Relaxed surfaces of NbV7Ti6S26 (P-3)

Miller indices refer to the conventional cell with roughly a = 12.2 Å, c = 5.9 Å. A slab's termination, or an adsorbate's site, needn't be the most stable one. Unless it was free, the lattice is the bulk crystal's, which may come from another functional.

A (0001) slab (2 Nb, 52 S, 12 Ti and 14 V atoms, net moment 22 μB), relaxed in r2SCAN with the first 40 atoms held:
80
Lattice="12.214 0 0 -6.107 10.5777 0 0 0 25.1439" pbc="T T F"
S 3.768 1.108 10.241
S 9.37 2.709 10.241
S 5.183 6.761 10.241
S 6.973 0.251 10.255
S 0.468 1.898 10.332
S 2.838 4.413 10.255
S -0.485 5.198 10.318
S 8.51 5.914 10.255
S 1.848 7.559 10.318
S -1.363 8.399 10.318
S -4.698 9.223 10.332
S 4.23 10.034 10.332
S 6.107 3.526 10.368
Nb 0 0 11.837
S 1.877 0.543 13.342
S 10.805 1.354 13.342
S 0 7.052 13.306
S 5.639 8.68 13.342
S 7.47 2.179 13.357
S 4.259 3.019 13.357
S 0.924 3.817 13.434
S -2.403 4.664 13.42
S 6.592 5.38 13.357
S 3.269 6.165 13.42
S -3.263 7.869 13.434
S 2.339 9.469 13.434
S -0.866 10.327 13.42
V 0 0 14.796
Ti 8.726 0.804 14.833
V 5.641 1.787 14.794
Ti 2.44 2.619 14.833
Ti -1.048 3.423 14.759
V 7.846 3.992 14.794
V 4.834 4.799 14.794
V 1.273 5.779 14.797
V -1.739 6.586 14.797
Ti 7.155 7.155 14.833
Ti 3.667 7.959 14.759
V 0.466 8.79 14.797
Ti -2.619 9.774 14.759
S 7.468 2.195 7.448
S 4.274 3.013 7.448
S 6.579 5.37 7.448
S 0 7.052 7.413
S 1.882 0.564 7.467
S 10.785 1.348 7.467
S 0.924 3.832 7.529
S -2.411 4.683 7.519
S 3.256 6.148 7.519
S -3.25 7.861 7.529
S 5.654 8.666 7.467
S 2.326 9.462 7.529
S -0.846 10.324 7.519
V 0 0 8.824
Ti -1.101 3.285 8.763
Ti 3.812 7.982 8.763
Ti -2.711 9.888 8.763
Ti 8.796 0.801 8.882
V 5.688 1.771 8.894
Ti 2.403 2.559 8.882
V 7.836 4.04 8.894
V 4.797 4.766 8.894
V 1.255 5.798 8.929
V -1.713 6.591 8.929
Ti 7.122 7.217 8.882
V 0.458 8.766 8.929
S 6.983 0.246 16.183
S 3.746 1.107 16.163
S 9.383 2.69 16.163
S 2.829 4.407 16.183
S -0.485 5.187 16.244
S 8.509 5.924 16.183
S 5.193 6.78 16.163
S 1.857 7.564 16.244
S -1.372 8.404 16.244
S 6.107 3.526 16.291
S 0.483 2.008 16.385
S -4.609 9.156 16.385
S 4.127 9.992 16.385
Nb 0 0 17.311

A (01-11) slab (2 Nb, 52 S, 12 Ti and 14 V atoms, net moment 22 μB), relaxed in r2SCAN with the first 32 atoms held:
80
Lattice="12.214 0 0 -6.107 12.1199 0 0 0 25.9065" pbc="T T F"
S 3.269 11.828 10.937
S 3.768 6.079 11.016
Ti -1.048 8.782 11.107
S 6.973 5.324 11.422
Ti 2.44 8.044 11.435
S -5.622 11.174 11.375
S -1.877 4.593 11.742
S -2.403 10.519 11.669
V 5.641 7.337 11.874
S 1.409 3.885 12.138
S 0.924 9.773 12.071
Ti 8.726 6.46 12.321
S 4.259 9.113 12.527
S 4.744 3.173 12.554
V 0 5.776 12.746
S 7.47 8.38 12.938
S 7.955 2.439 12.964
Ti 3.488 5.093 13.17
S 11.29 1.78 13.42
S -1.409 7.668 13.353
V 6.573 4.216 13.617
S 1.877 6.96 13.749
S 2.403 1.034 13.822
S 5.622 0.379 14.116
Ti 9.774 3.509 14.056
S 5.241 6.229 14.069
Ti 1.048 2.771 14.384
S 8.446 5.474 14.475
S 2.838 11.845 14.554
V 4.368 2.292 14.693
S -0.468 4.83 14.94
S 6.107 11.015 14.888
S 4.683 0.752 7.482
S 1.744 11.876 7.821
S 5.165 11.228 8.211
Ti 3.603 2.505 8.548
S 1.915 4.247 8.523
S -3.778 10.471 8.627
V 6.553 1.474 8.798
S -0.538 9.695 8.939
Ti 9.639 0.731 8.987
S 8.433 2.712 9.014
S 5.41 3.509 9.202
S 2.814 8.956 9.359
Ti -5.219 12.077 9.391
S -0.547 2.105 9.506
V -1.823 11.571 9.566
S 6.102 8.139 9.694
V 1.277 10.793 9.92
Nb 0.282 4.239 10.179
S -2.848 7.488 10.217
S 2.783 1.275 10.268
V 4.796 9.948 10.375
S 0.395 6.689 10.507
S 6.108 0.516 10.728
V -4.361 9.253 10.77
V 7.386 1.618 15.105
S 2.832 4.086 15.241
S -2.874 10.42 15.246
Nb -0.033 7.175 15.319
V 10.937 0.807 15.573
S 0.497 9.611 15.735
S 6.1 3.431 15.783
V 1.745 0.113 15.958
S 9.373 2.609 16.127
Ti -1.012 11.7 16.266
S 0.494 1.995 16.557
Ti 2.551 10.985 16.556
S -2.127 7.427 16.667
S 3.765 9.004 16.678
S 3.718 1.274 16.871
V 5.68 10.188 16.88
S 6.878 8.268 16.966
Ti -3.426 9.526 17.227
S 7.036 0.437 17.315
V -0.391 8.502 17.495
S 1.054 6.905 17.586
S 4.336 11.949 17.723
S -4.782 11.225 18.103
S -1.479 10.247 18.473

A (10-11) slab (2 Nb, 52 S, 12 Ti and 14 V atoms, net moment 22 μB), relaxed in r2SCAN with the first 33 atoms held:
80
Lattice="12.214 0 0 6.107 12.1199 0 0 0 27.2634" pbc="T T F"
S 11.29 0.222 11.52
S 10.805 6.249 11.702
V 7.846 9.259 11.682
Ti 11.166 8.745 11.929
S 8.51 11.609 11.946
S 14.091 5.541 12.098
S 11.729 11.015 12.35
Ti 14.654 8.08 12.386
S 5.241 4.886 12.554
S 15.052 10.299 12.678
V 5.641 7.336 12.758
S 8.446 4.144 12.984
S 6.107 9.581 13.21
S 11.746 3.411 13.29
Ti 8.726 6.496 13.272
S 9.37 8.805 13.498
V 12.214 5.776 13.632
S 2.844 2.748 13.766
Ti 3.488 5.057 13.992
S 12.682 8.142 13.974
S 6.107 1.972 14.053
S 3.768 7.408 14.279
V 6.573 4.217 14.506
S 9.376 1.253 14.585
S 6.973 6.667 14.71
S 0.485 0.538 14.913
Ti 9.774 3.473 14.878
S 10.337 6.012 15.165
Ti 13.262 2.807 15.335
S 9.811 12.064 15.318
V 4.368 2.294 15.582
S 13.623 5.304 15.561
S 13.138 11.331 15.743
S 5.175 2.513 7.771
S 8.343 1.539 8.035
S 8.887 12.046 8.582
S 12.174 11.203 8.858
Ti 3.475 2.015 9.141
V 6.437 1.246 9.258
S 15.5 10.685 9.47
S 6.586 9.874 9.72
Ti 9.452 0.851 9.89
S 1.413 2.673 10.065
S 9.802 9.141 10.139
S 10.321 3.195 10.177
Ti 7.146 12.059 10.293
V 10.452 11.438 10.444
S 13.135 8.424 10.555
V 13.496 10.736 10.837
S 4.758 1.646 10.927
S 4.255 7.721 10.882
Nb 12.049 4.204 11.153
S 7.716 1.026 11.266
S 7.474 6.978 11.303
V 17.024 9.955 11.299
V 7.386 1.606 15.971
S 4.748 4.578 15.957
Nb 12.26 7.178 16.182
S 16.509 10.581 16.152
S 7.331 9.943 16.333
V 10.905 0.783 16.443
S 7.968 3.851 16.369
S 11.296 3.138 16.679
V 1.759 0.134 16.8
S 10.705 9.089 16.857
S 14.171 8.428 17.007
S 2.404 2.424 17.123
Ti 11.26 11.684 17.077
S 5.622 1.779 17.557
Ti 14.664 10.943 17.634
S 8.913 1.053 17.877
V 5.63 10.392 18.036
Ti 8.642 9.594 18.081
V 12.415 8.633 18.321
S 12.218 0.405 18.407
S 11.888 6.569 18.646
S 9.348 11.647 18.681
S 12.661 10.726 19.114
S 16.096 10.074 19.326
S 6.984 9.108 19.479

A (11-21) slab (3 Nb, 78 S, 18 Ti and 21 V atoms, net moment 32.2 μB), relaxed in r2SCAN with the first 43 atoms held:
120
Lattice="13.5716 0 0 -2.9169 13.2544 0 0 0 27.3385" pbc="T T F"
S 9.929 0.287 11.45
S 7.819 7.566 11.639
V 5.496 6.837 11.703
S 3.173 6.109 11.766
S 3.981 0.133 11.955
V -1.145 12.606 12.026
S 10.03 12.076 12.088
S 6.131 4.598 12.421
Ti 8.651 5.299 12.405
S 10.812 6.006 12.387
V 1.565 11.171 12.587
S 3.933 11.937 12.689
S -0.649 10.448 12.772
V 11.411 3.683 12.913
S 0.12 4.472 12.995
S 9.138 3.072 13.073
S 2.343 9.007 13.324
S 6.921 10.379 13.346
Ti 4.569 9.864 13.374
Ti 0.737 2.2 13.498
S 3.129 3.025 13.602
S 12.029 1.558 13.684
Nb 4.207 5.233 13.827
S 9.956 8.908 13.97
S 5.284 7.44 14.053
Ti 7.676 8.266 14.156
S 1.492 0.087 14.308
Ti 3.844 0.602 14.281
S 6.07 1.458 14.331
S -0.725 7.394 14.581
S 8.293 5.993 14.659
V 10.574 6.783 14.741
S 9.062 0.018 14.882
S 1.563 11.784 14.965
V 3.931 12.549 15.068
Ti -0.238 5.166 15.249
S 2.282 5.868 15.234
S 11.172 4.46 15.268
V 6.641 11.114 15.629
S 9.038 11.644 15.567
S 4.432 10.332 15.699
S 5.24 4.357 15.889
V 2.917 3.629 15.952
S 3.315 4.154 7.132
S 6.125 9.254 7.286
S 10.255 10.469 7.37
S 6.723 3.457 7.797
V 8.204 9.598 7.796
S 4.982 0.691 8.004
V 4.654 2.814 8.129
S -0.213 9.174 8.173
S 9.45 1.946 8.387
S 8.796 7.539 8.359
S 11.793 6.3 8.514
Ti 11.167 8.502 8.486
S 4.965 12.373 8.601
V 7.199 1.291 8.711
S 2.531 7.562 8.706
S 12.327 0.246 8.989
V 0.255 7.071 9.159
Ti 7.057 13.106 9.247
Ti 2.979 5.334 9.294
S 5.588 6.225 9.318
S 0.846 4.816 9.445
Nb 6.807 8.359 9.534
S -1.041 12.092 9.696
S 7.81 10.657 9.771
Ti 10.284 11.494 9.896
S 8.73 4.721 10.064
S 4.135 3.287 10.183
Ti 6.497 4.121 10.158
S 1.889 10.608 10.306
V -0.367 9.949 10.511
S 11.655 3.224 10.631
S 10.864 9.195 10.604
S 7.045 1.789 10.831
V 9.433 2.514 10.784
S 4.828 9.091 10.951
Ti 2.497 8.47 11.062
S 0.974 1.604 11.305
S 0.177 7.665 11.253
V 12.175 1.074 11.374
S 0.542 2.864 15.972
S -1.428 10.201 16.093
V 9.874 9.408 16.259
S 8.219 2.807 16.355
S 7.477 8.892 16.351
Ti 5.859 1.986 16.602
S 3.536 1.39 16.755
S 1.416 8.62 16.795
V -0.991 7.981 16.852
S 11.261 1.312 17.048
S 10.357 7.289 17.026
V 8.883 0.581 17.149
S 3.694 13.152 17.374
Ti 1.912 6.254 17.509
S 4.264 7.107 17.49
S -0.332 5.743 17.588
Ti 8.95 12.256 17.649
Nb 1.289 2.131 18.01
S 6.693 11.721 17.985
S 7.532 5.708 18.189
S -2.203 13.073 18.151
S 2.751 4.095 18.345
Ti -1.427 10.721 18.303
V 8.177 3.473 18.407
Ti 5.432 5.081 18.359
S 9.768 10.292 18.625
S 10.285 4.438 18.651
V 1.266 9.147 18.897
S 0.711 11.347 18.921
Ti 11.015 2.414 19.006
S 5.949 2.882 18.96
S -0.993 8.607 19.231
S 8.944 1.512 19.522
V 3.751 7.571 19.544
S -0.264 2.778 19.626
S 3.495 9.696 19.657
S 1.671 6.971 19.855
S 5.067 6.21 20.543

A (0001) slab (4 Nb, 104 S, 24 Ti and 28 V atoms, net moment 44 μB), relaxed in r2SCAN:
160
Lattice="12.214 0 0 0 21.1553 0 0 0 26.613" pbc="T T F"
Nb 12.207 0.004 7.752
S 1.974 0.575 8.706
S 10.723 1.443 8.699
S 11.719 19.152 8.696
S 7.457 2.204 8.924
S 4.247 3.053 8.912
S 6.582 5.398 8.918
S 12.211 7.111 8.889
S 1.366 12.763 8.926
S 10.386 13.572 8.941
S 0.489 15.935 8.946
S 6.111 17.576 8.869
S 0.913 3.868 9.022
S 9.81 4.719 8.988
S 3.267 6.196 9.007
S 8.956 7.889 9.012
S 5.652 8.68 8.985
S 2.352 9.488 9.016
S 11.363 10.352 8.999
S 7.99 11.121 8.993
S 4.692 11.919 8.986
S 7.031 14.353 9.002
S 3.701 15.205 9.003
S 9.369 16.706 8.977
S 2.858 18.424 9.018
S 8.437 20.026 8.999
S 5.238 20.893 8.983
V 12.201 0.003 10.191
Ti 3.81 8.017 10.3
Ti 9.542 9.9 10.293
Ti 5.025 13.867 10.309
V 6.548 19.334 10.342
Ti 8.636 0.799 10.402
V 5.619 1.805 10.355
Ti 2.466 2.72 10.421
Ti 11.173 3.549 10.36
V 7.852 4.057 10.377
V 4.844 4.833 10.379
V 1.299 5.889 10.378
V 10.451 6.691 10.4
Ti 7.092 7.217 10.372
V 0.48 8.823 10.397
V 6.078 10.59 10.354
Ti 2.699 11.394 10.381
V 11.795 12.344 10.403
Ti 8.522 13.09 10.367
V 1.742 14.527 10.39
V 10.901 15.324 10.381
V 7.373 16.281 10.381
V 4.405 17.077 10.369
Ti 1.109 17.651 10.433
Ti 9.682 18.482 10.352
Ti 3.551 20.269 10.374
S 6.949 0.242 11.749
S 3.729 1.114 11.681
S 0.443 1.861 11.681
S 9.378 2.693 11.678
S 8.492 5.944 11.729
S 0.894 10.841 11.75
S 8.96 14.95 11.725
S 11.3 17.345 11.684
S 1.374 19.832 11.68
S 10.375 20.616 11.675
S 2.831 4.457 11.774
S 11.722 5.241 11.82
S 5.181 6.755 11.78
S 1.849 7.587 11.812
S 10.847 8.427 11.817
S 7.524 9.241 11.839
S 9.91 11.69 11.784
S 6.567 12.479 11.846
S 3.247 13.302 11.783
S 5.635 15.744 11.808
S 2.426 16.466 11.783
S 7.946 18.109 11.818
S 4.756 18.941 11.825
S 6.098 3.533 11.85
S 4.224 10.031 11.85
S 0.009 14.094 11.88
Nb 12.195 0.014 13.286
Nb 6.126 10.564 13.327
S 6.098 17.639 14.733
S 1.883 0.547 14.763
S 10.797 1.337 14.774
S 7.474 2.15 14.795
S 4.258 2.991 14.801
S 0.927 3.823 14.833
S 6.599 5.336 14.793
S 3.276 6.121 14.839
S 0.009 7.045 14.763
S 1.351 12.792 14.788
S 10.375 13.624 14.795
S 3.681 15.267 14.83
S 0.472 15.989 14.805
S 2.86 18.431 14.83
S 11.754 19.254 14.767
S 8.411 20.043 14.829
S 9.829 4.633 14.884
S 8.943 7.885 14.935
S 5.664 8.717 14.932
S 2.378 9.464 14.932
S 11.372 10.336 14.864
S 7.947 11.117 14.937
S 4.733 11.901 14.933
S 7.021 14.388 14.929
S 9.361 16.783 14.888
S 5.213 20.892 14.863
V 5.627 1.755 16.216
Ti 11.229 3.361 16.241
V 7.87 3.887 16.212
V 4.808 4.689 16.235
V 1.263 5.745 16.234
V 10.469 6.521 16.236
Ti 3.641 7.858 16.192
Ti 9.685 9.779 16.211
Ti 2.556 11.464 16.239
Ti 4.998 14.082 16.18
V 1.702 14.656 16.244
V 10.948 15.452 16.232
V 7.42 16.409 16.232
V 4.365 17.206 16.223
Ti 9.799 18.643 16.246
V 6.526 19.389 16.21
Ti 3.408 20.339 16.232
Ti 8.779 0.677 16.32
Ti 2.297 2.561 16.313
Ti 7.148 7.028 16.253
V 0.488 8.772 16.258
V 11.773 12.399 16.271
Ti 8.639 13.251 16.261
Ti 1.082 17.866 16.304
V 0.029 21.143 16.259
V 6.12 10.575 16.422
S 6.958 0.226 17.614
S 3.755 1.09 17.597
S 0.455 1.897 17.628
S 9.365 2.689 17.601
S 2.84 4.382 17.606
S 8.511 5.859 17.625
S 5.194 6.71 17.591
S 0.869 10.84 17.63
S 9.884 11.707 17.614
S 3.249 13.309 17.595
S 8.952 15.027 17.636
S 2.406 16.528 17.61
S 11.29 17.38 17.611
S 1.415 19.814 17.627
S 10.331 20.612 17.62
S 6.11 3.466 17.724
S 11.739 5.179 17.695
S 1.86 7.524 17.701
S 10.864 8.374 17.689
S 12.211 14.157 17.744
S 5.618 15.798 17.667
S 7.936 18.161 17.672
S 4.741 18.97 17.687
S 7.599 9.134 17.914
S 4.133 10.003 17.907
S 6.603 12.582 17.917
Nb 6.114 10.574 18.861
